Relaxed structures: F-43m AlAs(100) on Fm-3m CaTe(100)

10 cells of AlAs(100) on 8 of CaTe(100), with [02-1] along [001]; the film is strained by +0.4% and +0.4% in the plane and −0.3% along its normal. The learned potential PET-MAD placed the film on the substrate, for up to three pairs of terminations. DFT then relaxed up to 6 Å on each side of the interface, with the rest of the substrate held and the rest of the film rigid, and the same atoms of each slab alone.

The interface (70 Al, 70 As, 48 Ca and 48 Te atoms), relaxed in r2SCAN+rVV10:
236
Lattice="8.994 8.994 0 -8.994 8.994 0 0 0 50.4" pbc="T T F"
Te -4.494 4.496 7.116
Te 0.003 4.496 7.116
Te -8.991 8.993 7.116
Te -4.494 8.993 7.116
Te 0.003 8.993 7.116
Te 4.5 8.993 7.116
Te -4.494 13.49 7.116
Te 0.003 13.49 7.116
Ca -2.244 2.248 7.281
Ca -6.741 6.745 7.281
Ca -2.244 6.745 7.281
Ca 2.253 6.745 7.281
Ca -6.741 11.242 7.281
Ca -2.244 11.242 7.281
Ca 2.253 11.242 7.281
Ca -2.244 15.739 7.281
Ca -4.49 4.5 10.321
Ca 0.007 4.5 10.321
Ca -8.987 8.997 10.321
Ca -4.49 8.997 10.321
Ca 0.007 8.997 10.321
Ca 4.504 8.997 10.321
Ca -4.49 13.494 10.321
Ca 0.007 13.494 10.321
Te -2.246 2.25 10.373
Te 2.251 2.25 10.373
Te -6.743 6.747 10.373
Te -2.246 6.747 10.373
Te 2.251 6.747 10.373
Te 6.748 6.747 10.373
Te -2.246 11.244 10.373
Te 2.251 11.244 10.373
Te 0 0 13.527
Ca -2.248 2.248 13.527
Ca 2.248 2.248 13.527
Te -4.497 4.497 13.527
Te 0 4.497 13.527
Te 4.497 4.497 13.527
Ca -6.745 6.745 13.527
Ca -2.248 6.745 13.527
Ca 2.248 6.745 13.527
Ca 6.745 6.745 13.527
Te -4.497 8.994 13.527
Te 0 8.994 13.527
Te 4.497 8.994 13.527
Ca -2.248 11.242 13.527
Ca 2.248 11.242 13.527
Te 0 13.491 13.527
Ca 0 0 16.707
Te -2.248 2.248 16.707
Te 2.248 2.248 16.707
Ca -4.497 4.497 16.707
Ca 0 4.497 16.707
Ca 4.497 4.497 16.707
Te -6.745 6.745 16.707
Te -2.248 6.745 16.707
Te 2.248 6.745 16.707
Te 6.745 6.745 16.707
Ca -4.497 8.994 16.707
Ca 0 8.994 16.707
Ca 4.497 8.994 16.707
Te -2.248 11.242 16.707
Te 2.248 11.242 16.707
Ca 0 13.491 16.707
Ca 2.197 2.272 19.771
Ca -6.696 6.724 19.771
Ca 2.193 6.788 19.84
Te -4.462 9.056 19.823
Ca 2.302 11.202 19.839
Te -0.036 17.928 19.824
Te -4.426 4.465 19.916
Te -0.073 4.531 19.916
Te 4.445 4.509 19.874
Ca -2.257 6.804 19.899
Ca 6.752 11.186 19.898
Ca -2.202 11.301 19.889
Te 0.05 13.481 19.875
Ca -2.296 15.683 19.889
Te -0.012 9.033 20.001
Te 4.508 8.956 20
Te 2.138 2.255 22.777
Te -6.638 6.741 22.777
Ca -4.636 9.175 22.896
Ca 0.137 17.812 22.898
Te 2.02 6.802 23.033
Te 2.474 11.184 23.031
Ca 4.26 4.395 23.055
Ca -4.388 4.501 23.147
Ca -0.114 4.495 23.148
Te -2.163 11.484 23.13
Ca 0.231 13.597 23.058
Te -2.339 15.505 23.128
Te -2.075 2.096 23.241
Te -2.429 6.902 23.242
Ca 4.64 8.727 23.879
Ca -0.15 9.265 23.877
Al -2.255 13.498 25.234
Al 1.573 6.31 25.62
Al 2.912 11.684 25.618
Al -0.833 1.443 25.7
Al -3.682 7.561 25.703
As -4.306 12.634 26.12
As -0.207 14.362 26.125
As 1.431 1.881 26.196
As -0.492 5.282 26.167
As -5.945 7.123 26.197
As 4.974 12.715 26.167
As 6.502 8.887 26.277
As -2.022 9.112 26.274
As 3.458 7.414 26.432
As 1.022 10.586 26.43
Al -6.754 8.999 27.64
Al -3.202 10.868 27.599
Al -1.311 16.125 27.602
Al 0.492 3.585 27.712
Al -5.005 5.418 27.711
Al 4.115 5.415 27.73
Al -1.288 7.176 27.683
Al 5.768 10.821 27.685
Al 0.365 12.584 27.731
Al 2.239 9.001 27.848
As -1.379 2.724 29.084
As 2.279 4.508 29.117
As -3.135 6.279 29.083
As 5.917 6.293 29.118
As -4.958 9.922 29.053
As -1.437 11.705 29.117
As 2.202 13.49 29.118
As 0.445 17.072 29.055
As 0.434 8.054 29.181
As 4.045 9.945 29.182
Al -0.462 0.893 30.483
Al -2.257 4.502 30.525
Al 1.354 6.263 30.549
Al -4.051 8.112 30.483
Al 4.961 8.087 30.515
Al -0.482 9.912 30.515
Al -5.841 11.687 30.514
Al -2.257 13.496 30.547
Al 1.328 15.305 30.514
Al 3.126 11.736 30.55
As 1.341 1.804 31.931
As -0.458 5.402 31.931
As -5.855 7.2 31.931
As 3.139 7.2 31.931
As -2.257 8.999 31.931
As 6.737 8.999 31.931
As 1.341 10.798 31.931
As -4.056 12.597 31.931
As 4.938 12.597 31.931
As -0.458 14.396 31.931
Al 0.441 3.603 33.343
Al -4.955 5.402 33.343
Al 4.039 5.402 33.343
Al -1.358 7.2 33.343
Al -6.754 8.999 33.343
Al 2.24 8.999 33.343
Al -3.156 10.798 33.343
Al 5.838 10.798 33.343
Al 0.441 12.597 33.343
Al -1.358 16.195 33.343
As -1.358 2.704 34.755
As 2.24 4.502 34.755
As -3.156 6.301 34.755
As 5.838 6.301 34.755
As 0.441 8.1 34.755
As -4.955 9.899 34.755
As 4.039 9.899 34.755
As -1.358 11.697 34.755
As 2.24 13.496 34.755
As 0.441 17.094 34.755
Al -0.458 0.905 36.168
Al -2.257 4.502 36.168
Al 1.341 6.301 36.168
Al -4.056 8.1 36.168
Al 4.938 8.1 36.168
Al -0.458 9.899 36.168
Al -5.855 11.697 36.168
Al 3.139 11.697 36.168
Al -2.257 13.496 36.168
Al 1.341 15.295 36.168
As 1.341 1.804 37.58
As -0.458 5.402 37.58
As -5.855 7.2 37.58
As 3.139 7.2 37.58
As -2.257 8.999 37.58
As 6.737 8.999 37.58
As 1.341 10.798 37.58
As -4.056 12.597 37.58
As 4.938 12.597 37.58
As -0.458 14.396 37.58
Al 0.441 3.603 38.992
Al -4.955 5.402 38.992
Al 4.039 5.402 38.992
Al -1.358 7.2 38.992
Al -6.754 8.999 38.992
Al 2.24 8.999 38.992
Al -3.156 10.798 38.992
Al 5.838 10.798 38.992
Al 0.441 12.597 38.992
Al -1.358 16.195 38.992
As -1.37 2.693 40.398
As 2.255 4.507 40.399
As -3.142 6.305 40.399
As 5.825 6.291 40.398
As 0.428 8.09 40.398
As -4.968 9.888 40.398
As 4.053 9.903 40.399
As -1.343 11.702 40.399
As 2.227 13.486 40.398
As 0.456 17.098 40.399
Al -0.461 0.902 41.846
Al -2.257 4.498 41.844
Al 1.338 6.298 41.846
Al -4.058 8.097 41.846
Al 4.938 8.095 41.844
Al -0.458 9.894 41.844
Al -5.854 11.693 41.844
Al 3.137 11.694 41.846
Al -2.259 13.493 41.846
Al 1.341 15.291 41.844
Al 4.032 5.4 43.129
Al -1.365 7.199 43.129
Al -6.761 8.998 43.129
Al 5.83 10.796 43.129
Al 0.434 12.595 43.129
As 1.214 2.053 43.308
As -0.339 5.154 43.309
As -5.735 6.953 43.309
As 3.013 7.449 43.308
As 6.856 8.752 43.309
As -2.383 9.248 43.308
As 1.46 10.55 43.309
As -3.936 12.349 43.309
As 4.812 12.845 43.308
As -0.584 14.644 43.308

The strained slab of F-43m AlAs(100) alone (70 Al and 70 As atoms), relaxed in r2SCAN+rVV10:
140
Lattice="8.994 8.994 0 -8.994 8.994 0 0 0 30.24" pbc="T T F"
As 1.585 1.927 6.547
As -0.706 5.277 6.547
As -6.104 7.076 6.549
As 3.385 7.324 6.547
As 6.487 8.875 6.547
As -2.012 9.121 6.548
As 1.092 10.673 6.548
As -4.305 12.472 6.55
As 5.184 12.72 6.547
As -0.212 14.52 6.549
Al 1.339 6.301 6.647
Al 3.136 11.698 6.649
Al -2.259 13.497 6.643
Al -0.462 0.905 6.657
Al -4.058 8.099 6.658
Al 0.443 3.603 8.036
Al -4.955 5.401 8.036
Al 4.039 5.402 8.036
Al -1.357 7.2 8.036
Al -6.754 9 8.035
Al 2.24 8.999 8.036
Al -3.154 10.798 8.036
Al 5.836 10.797 8.036
Al 0.44 12.596 8.036
Al -1.36 16.195 8.036
As -1.353 2.694 9.475
As 2.237 4.511 9.477
As -3.16 6.31 9.476
As 5.842 6.292 9.477
As 0.446 8.09 9.476
As -4.95 9.889 9.475
As 4.034 9.907 9.477
As -1.361 11.706 9.478
As 2.244 13.487 9.476
As 0.437 17.102 9.476
Al -0.459 0.903 10.891
Al -2.258 4.501 10.878
Al 1.34 6.3 10.891
Al -4.056 8.099 10.891
Al 4.937 8.099 10.879
Al -0.459 9.897 10.879
Al -5.855 11.696 10.879
Al 3.138 11.696 10.891
Al -2.258 13.495 10.892
Al 1.34 15.294 10.879
As 1.34 1.801 12.293
As -0.458 5.399 12.293
As -5.855 7.198 12.293
As 3.139 7.198 12.293
As -2.257 8.996 12.293
As 6.737 8.996 12.293
As 1.34 10.795 12.293
As -4.056 12.594 12.293
As 4.938 12.594 12.293
As -0.458 14.393 12.293
Al 0.441 3.6 13.705
Al -4.955 5.399 13.705
Al 4.039 5.399 13.705
Al -1.358 7.198 13.705
Al -6.754 8.996 13.705
Al 2.24 8.996 13.705
Al -3.156 10.795 13.705
Al 5.838 10.795 13.705
Al 0.441 12.594 13.705
Al -1.358 16.192 13.705
As -1.358 2.701 15.118
As 2.24 4.499 15.118
As -3.156 6.298 15.118
As 5.838 6.298 15.118
As 0.441 8.097 15.118
As -4.955 9.896 15.118
As 4.039 9.896 15.118
As -1.358 11.695 15.118
As 2.24 13.493 15.118
As 0.441 17.091 15.118
Al -0.458 0.902 16.53
Al -2.257 4.499 16.53
Al 1.34 6.298 16.53
Al -4.056 8.097 16.53
Al 4.938 8.097 16.53
Al -0.458 9.896 16.53
Al -5.855 11.695 16.53
Al 3.139 11.695 16.53
Al -2.257 13.493 16.53
Al 1.34 15.292 16.53
As 1.34 1.801 17.942
As -0.458 5.399 17.942
As -5.855 7.198 17.942
As 3.139 7.198 17.942
As -2.257 8.996 17.942
As 6.737 8.996 17.942
As 1.34 10.795 17.942
As -4.056 12.594 17.942
As 4.938 12.594 17.942
As -0.458 14.393 17.942
Al 0.441 3.6 19.354
Al -4.955 5.399 19.354
Al 4.039 5.399 19.354
Al -1.358 7.198 19.354
Al -6.754 8.996 19.354
Al 2.24 8.996 19.354
Al -3.156 10.795 19.354
Al 5.838 10.795 19.354
Al 0.441 12.594 19.354
Al -1.358 16.192 19.354
As -1.37 2.69 20.761
As 2.255 4.504 20.761
As -3.142 6.302 20.761
As 5.825 6.288 20.761
As 0.428 8.087 20.761
As -4.968 9.886 20.761
As 4.053 9.9 20.761
As -1.343 11.699 20.761
As 2.227 13.483 20.761
As 0.456 17.095 20.761
Al -0.461 0.899 22.208
Al -2.257 4.495 22.206
Al 1.338 6.295 22.208
Al -4.058 8.094 22.208
Al 4.938 8.092 22.206
Al -0.458 9.891 22.206
Al -5.854 11.69 22.206
Al 3.137 11.691 22.208
Al -2.26 13.49 22.208
Al 1.341 15.288 22.206
Al 4.031 5.397 23.491
Al -1.365 7.196 23.491
Al -6.761 8.995 23.491
Al 5.83 10.794 23.491
Al 0.434 12.592 23.491
As 1.214 2.05 23.67
As -0.339 5.151 23.671
As -5.735 6.95 23.671
As 3.013 7.446 23.67
As 6.856 8.749 23.671
As -2.383 9.245 23.67
As 1.46 10.547 23.671
As -3.936 12.346 23.671
As 4.812 12.842 23.67
As -0.585 14.641 23.67

The interface (70 Al, 70 As, 48 Ca and 48 Te atoms), relaxed in r2SCAN+rVV10:
236
Lattice="8.994 8.994 0 -8.994 8.994 0 0 0 51.84" pbc="T T F"
Te -4.494 4.496 6.526
Te 0.003 4.496 6.526
Te -8.991 8.993 6.526
Te -4.494 8.993 6.526
Te 0.003 8.993 6.526
Te 4.5 8.993 6.526
Te -4.494 13.49 6.526
Te 0.003 13.49 6.526
Ca -2.244 2.248 6.69
Ca -6.741 6.745 6.69
Ca -2.244 6.745 6.69
Ca 2.253 6.745 6.69
Ca -6.741 11.242 6.69
Ca -2.244 11.242 6.69
Ca 2.253 11.242 6.69
Ca -2.244 15.739 6.69
Ca -4.49 4.5 9.731
Ca 0.007 4.5 9.731
Ca -8.987 8.997 9.731
Ca -4.49 8.997 9.731
Ca 0.007 8.997 9.731
Ca 4.504 8.997 9.731
Ca -4.49 13.494 9.731
Ca 0.007 13.494 9.731
Te -2.246 2.25 9.783
Te 2.251 2.25 9.783
Te -6.743 6.747 9.783
Te -2.246 6.747 9.783
Te 2.251 6.747 9.783
Te 6.748 6.747 9.783
Te -2.246 11.244 9.783
Te 2.251 11.244 9.783
Te 0 0 12.937
Ca -2.248 2.248 12.937
Ca 2.248 2.248 12.937
Te -4.497 4.497 12.937
Te 0 4.497 12.937
Te 4.497 4.497 12.937
Ca -6.745 6.745 12.937
Ca -2.248 6.745 12.937
Ca 2.248 6.745 12.937
Ca 6.745 6.745 12.937
Te -4.497 8.994 12.937
Te 0 8.994 12.937
Te 4.497 8.994 12.937
Ca -2.248 11.242 12.937
Ca 2.248 11.242 12.937
Te 0 13.491 12.937
Ca 0 0 16.116
Te -2.248 2.248 16.116
Te 2.248 2.248 16.116
Ca -4.497 4.497 16.116
Ca 0 4.497 16.116
Ca 4.497 4.497 16.116
Te -6.745 6.745 16.116
Te -2.248 6.745 16.116
Te 2.248 6.745 16.116
Te 6.745 6.745 16.116
Ca -4.497 8.994 16.116
Ca 0 8.994 16.116
Ca 4.497 8.994 16.116
Te -2.248 11.242 16.116
Te 2.248 11.242 16.116
Ca 0 13.491 16.116
Ca 2.259 11.232 19.197
Ca -2.252 15.727 19.248
Ca -2.248 2.287 19.349
Te 0.023 4.528 19.285
Ca -2.245 6.763 19.264
Te -4.526 8.989 19.275
Te 0.06 9.001 19.3
Te 8.96 9.016 19.306
Ca -2.255 11.214 19.281
Te 0.025 13.434 19.257
Te -4.51 13.463 19.279
Te 4.45 13.489 19.306
Ca 2.2 15.756 19.311
Ca 2.223 2.239 19.364
Ca 2.301 6.756 19.379
Te 4.496 9.04 19.388
Te -2.201 15.563 22.297
Ca 0.067 4.574 22.434
Ca -4.434 4.728 22.424
Te -2.22 6.84 22.355
Ca -4.558 8.98 22.436
Ca 0.045 8.962 22.442
Te -2.177 11.137 22.384
Ca -0.035 13.447 22.369
Te 2.126 15.696 22.449
Te -2.314 2.419 22.516
Ca 8.894 9.022 22.536
Ca -4.507 13.396 22.451
Te 2.37 6.825 22.633
Ca 4.803 8.858 22.629
Te 2.2 2.227 22.65
Te 2.423 11.275 23.064
As 7.137 8.625 25.03
As -0.758 5.404 25.208
As 0.828 11.189 25.213
As -3.176 13.087 25.153
As -4.63 7.788 25.292
Al 0.435 13.441 26.52
Al -0.848 15.912 26.489
Al 6.667 10.292 26.631
Al 0.547 4.291 26.804
Al -0.863 7.048 26.814
Al -6.109 8.787 26.813
Al 2.255 9.946 26.783
Al -2.973 11.505 26.84
Al 4.75 5.262 26.87
Al -4.672 6.093 26.863
As 4.455 10.2 27.86
As 2.578 13.749 27.93
As -0.948 2.815 28.035
As 2.623 4.784 28.015
As -8.183 8.243 27.966
As 0.826 8.384 28.014
As -4.598 10.205 28.114
As -0.933 11.967 28.081
As 6.288 6.578 28.16
As -2.737 6.53 28.252
Al -0.003 1.052 29.448
Al 5.305 8.392 29.437
Al 3.564 11.995 29.372
Al 1.771 15.533 29.447
Al -1.834 4.645 29.509
Al 1.768 6.59 29.465
Al -3.65 8.401 29.54
Al -0.058 10.182 29.492
Al -5.516 11.981 29.517
Al -1.874 13.739 29.541
As 1.713 2.036 30.902
As -3.675 3.828 30.888
As -0.034 5.646 30.872
As -5.456 7.453 30.903
As 3.551 7.468 30.884
As -1.829 9.27 30.913
As 7.131 9.253 30.868
As 1.79 11.062 30.853
As -3.685 12.835 30.919
As -0.032 14.647 30.895
Al 0.846 3.853 32.3
Al -4.55 5.652 32.3
Al 4.444 5.652 32.3
Al -0.952 7.45 32.3
Al -6.349 9.249 32.3
Al 2.645 9.249 32.3
Al -2.751 11.048 32.3
Al 6.243 11.048 32.3
Al 0.847 12.847 32.3
Al -0.952 16.445 32.3
As -0.952 2.954 33.712
As 2.645 4.752 33.712
As -2.751 6.551 33.712
As 6.243 6.551 33.712
As -8.148 8.35 33.712
As 0.847 8.35 33.712
As -4.55 10.149 33.712
As 4.444 10.149 33.712
As -0.952 11.947 33.712
As 2.645 13.746 33.712
Al -0.053 1.155 35.124
Al -1.852 4.752 35.124
Al 1.746 6.551 35.124
Al -3.65 8.35 35.124
Al 5.344 8.35 35.124
Al -0.053 10.149 35.124
Al -5.449 11.947 35.124
Al 3.545 11.947 35.124
Al -1.852 13.746 35.124
Al 1.746 15.545 35.124
As 1.746 2.054 36.536
As -3.651 3.853 36.536
As -0.053 5.652 36.536
As -5.449 7.45 36.536
As 3.545 7.45 36.536
As -1.852 9.249 36.536
As 7.142 9.249 36.536
As 1.746 11.048 36.536
As -3.65 12.847 36.536
As -0.053 14.646 36.536
Al 0.846 3.853 37.949
Al -4.55 5.652 37.949
Al 4.444 5.652 37.949
Al -0.952 7.45 37.949
Al -6.349 9.249 37.949
Al 2.645 9.249 37.949
Al -2.751 11.048 37.949
Al 6.243 11.048 37.949
Al 0.847 12.847 37.949
Al -0.952 16.445 37.949
As -0.952 2.954 39.361
As 2.645 4.752 39.361
As -2.751 6.551 39.361
As 6.243 6.551 39.361
As -8.148 8.35 39.361
As 0.847 8.35 39.361
As -4.55 10.149 39.361
As 4.444 10.149 39.361
As -0.952 11.947 39.361
As 2.645 13.746 39.361
Al -0.068 1.176 40.769
Al -1.843 4.728 40.77
Al 1.731 6.573 40.769
Al 5.353 8.326 40.77
Al -3.665 8.371 40.769
Al -0.044 10.125 40.77
Al -5.44 11.924 40.77
Al 3.53 11.969 40.769
Al -1.866 13.768 40.769
Al 1.755 15.521 40.77
As 1.742 2.051 42.19
As -3.655 3.85 42.19
As -0.057 5.651 42.193
As -5.453 7.45 42.193
As 3.541 7.447 42.19
As -1.856 9.246 42.19
As 7.139 9.249 42.193
As 1.742 11.048 42.193
As -3.654 12.846 42.193
As -0.057 14.643 42.19
Al 1.316 4.087 43.504
Al 3.965 5.413 43.5
Al -4.081 5.886 43.504
Al -1.431 7.212 43.5
Al -6.827 9.01 43.5
Al 3.115 9.484 43.504
Al 5.764 10.809 43.5
Al -2.282 11.283 43.504
Al 0.368 12.608 43.5
Al -0.483 16.679 43.504
As 2.646 4.746 45.295
As -2.75 6.545 45.295
As -8.147 8.344 45.295
As 4.445 10.143 45.295
As -0.951 11.941 45.295

The strained slab of F-43m AlAs(100) alone (70 Al and 70 As atoms), relaxed in r2SCAN+rVV10:
140
Lattice="8.994 8.994 0 -8.994 8.994 0 0 0 33.6" pbc="T T F"
As -0.052 5.652 6.631
As -5.448 7.452 6.631
As 7.144 9.251 6.631
As 1.743 11.048 6.63
As -3.647 12.849 6.629
Al 0.6 4.333 8.403
Al 4.681 5.166 8.402
Al -4.797 6.133 8.403
Al -0.716 6.965 8.404
Al 7.794 7.931 8.403
Al -6.113 8.764 8.404
Al 2.398 9.73 8.402
Al 6.479 10.562 8.404
Al -2.998 11.529 8.402
Al 1.082 12.361 8.404
As -0.957 2.951 9.72
As 2.641 4.747 9.72
As -2.756 6.547 9.721
As 6.237 6.548 9.72
As -8.153 8.345 9.72
As 0.842 8.347 9.72
As -4.554 10.146 9.72
As 4.438 10.144 9.72
As -0.958 11.943 9.721
As 2.64 13.744 9.72
Al -0.035 1.162 11.15
Al -1.876 4.738 11.152
Al 1.764 6.558 11.15
Al 5.319 8.336 11.152
Al -3.633 8.358 11.15
Al -0.077 10.135 11.152
Al -5.474 11.933 11.152
Al 3.563 11.955 11.15
Al -1.834 13.754 11.15
Al 1.721 15.531 11.152
As 1.743 2.049 12.574
As -3.653 3.847 12.574
As -0.055 5.646 12.55
As -5.451 7.445 12.55
As 3.542 7.445 12.574
As -1.854 9.244 12.574
As 7.14 9.244 12.55
As 1.744 11.043 12.55
As -3.653 12.842 12.55
As -0.056 14.64 12.574
Al 0.844 3.847 13.97
Al -4.553 5.646 13.97
Al 4.441 5.646 13.97
Al -0.955 7.445 13.97
Al -6.351 9.243 13.97
Al 2.643 9.243 13.97
Al -2.754 11.042 13.97
Al 6.24 11.042 13.97
Al 0.844 12.841 13.97
Al -0.955 16.439 13.97
As -0.955 2.948 15.382
As 2.643 4.747 15.382
As -2.754 6.545 15.382
As 6.24 6.545 15.382
As -8.15 8.344 15.382
As 0.844 8.344 15.382
As -4.553 10.143 15.382
As 4.441 10.143 15.382
As -0.955 11.942 15.382
As 2.643 13.741 15.382
Al -0.056 1.149 16.794
Al -1.854 4.747 16.794
Al 1.743 6.545 16.794
Al -3.653 8.344 16.794
Al 5.341 8.344 16.794
Al -0.055 10.143 16.794
Al -5.452 11.942 16.794
Al 3.542 11.942 16.794
Al -1.854 13.74 16.794
Al 1.743 15.539 16.794
As 1.743 2.048 18.206
As -3.653 3.847 18.206
As -0.055 5.646 18.206
As -5.452 7.445 18.206
As 3.542 7.445 18.206
As -1.854 9.243 18.206
As 7.14 9.243 18.206
As 1.743 11.042 18.206
As -3.653 12.841 18.206
As -0.055 14.64 18.206
Al 0.844 3.847 19.618
Al -4.553 5.646 19.618
Al 4.441 5.646 19.618
Al -0.955 7.445 19.618
Al -6.351 9.243 19.618
Al 2.643 9.243 19.618
Al -2.754 11.042 19.618
Al 6.24 11.042 19.618
Al 0.844 12.841 19.618
Al -0.955 16.439 19.618
As -0.955 2.948 21.03
As 2.643 4.747 21.03
As -2.754 6.545 21.03
As 6.24 6.545 21.03
As -8.15 8.344 21.03
As 0.844 8.344 21.03
As -4.553 10.143 21.03
As 4.441 10.143 21.03
As -0.955 11.942 21.03
As 2.643 13.741 21.03
Al -0.07 1.17 22.439
Al -1.845 4.723 22.44
Al 1.729 6.567 22.439
Al 5.35 8.32 22.44
Al -3.668 8.366 22.439
Al -0.047 10.119 22.44
Al -5.443 11.918 22.44
Al 3.527 11.963 22.439
Al -1.869 13.762 22.439
Al 1.752 15.515 22.44
As 1.739 2.045 23.859
As -3.657 3.844 23.859
As -0.059 5.645 23.862
As -5.456 7.444 23.862
As 3.538 7.442 23.859
As -1.858 9.241 23.859
As 7.136 9.243 23.862
As 1.74 11.042 23.862
As -3.657 12.841 23.862
As -0.06 14.637 23.859
Al 1.313 4.082 25.173
Al 3.963 5.407 25.17
Al -4.083 5.88 25.173
Al -1.434 7.206 25.17
Al -6.83 9.005 25.17
Al 3.112 9.478 25.173
Al 5.762 10.803 25.17
Al -2.285 11.277 25.173
Al 0.365 12.602 25.17
Al -0.486 16.673 25.173
As 2.643 4.74 26.964
As -2.753 6.539 26.964
As -8.149 8.338 26.964
As 4.442 10.137 26.964
As -0.954 11.936 26.964
